Relaxed structures from a DFT study of the gas-phase oxidative addition Rh(MeCp) + HI → RhH(MeCp)I

They can include metastable forms and fragments. Learned potentials proposed many of the starting structures.

A free molecule (6 C, 8 H, 1 I and 1 Rh atoms, singlet), relaxed in ωB97X-D3(BJ):
16
pbc="F F F"
Rh 0.635 0.461 1.173
C -2.034 -0.244 -0.357
H -2.39 -0.89 0.457
H -2.431 -0.63 -1.31
H -2.432 0.768 -0.197
C -0.538 -0.22 -0.399
C 0.277 0.82 -1.027
H -0.106 1.759 -1.425
C 1.612 0.461 -0.886
H 2.476 1.065 -1.161
C 1.67 -0.831 -0.21
H 2.582 -1.373 0.039
C 0.347 -1.293 -0.013
H 0.045 -2.24 0.43
H 0.24 -0.23 2.511
I 0.047 2.616 2.375

The reactants' complex (6 C, 8 H, 1 I and 1 Rh atoms, triplet), relaxed in ωB97X-D3(BJ):
16
pbc="F F F"
Rh 0.224 -0.82 1.053
C -1.953 0.529 -1.11
H -2.466 -0.432 -1.26
H -2.491 1.085 -0.328
H -2.036 1.104 -2.049
C -0.512 0.323 -0.735
C 0.332 -0.754 -1.167
H 0.024 -1.583 -1.806
C 1.657 -0.512 -0.682
H 2.531 -1.138 -0.862
C 1.635 0.706 0.057
H 2.489 1.171 0.549
C 0.302 1.221 0.023
H -0.04 2.151 0.479
I 0.599 -0.921 3.617
H -0.294 -2.129 4.221
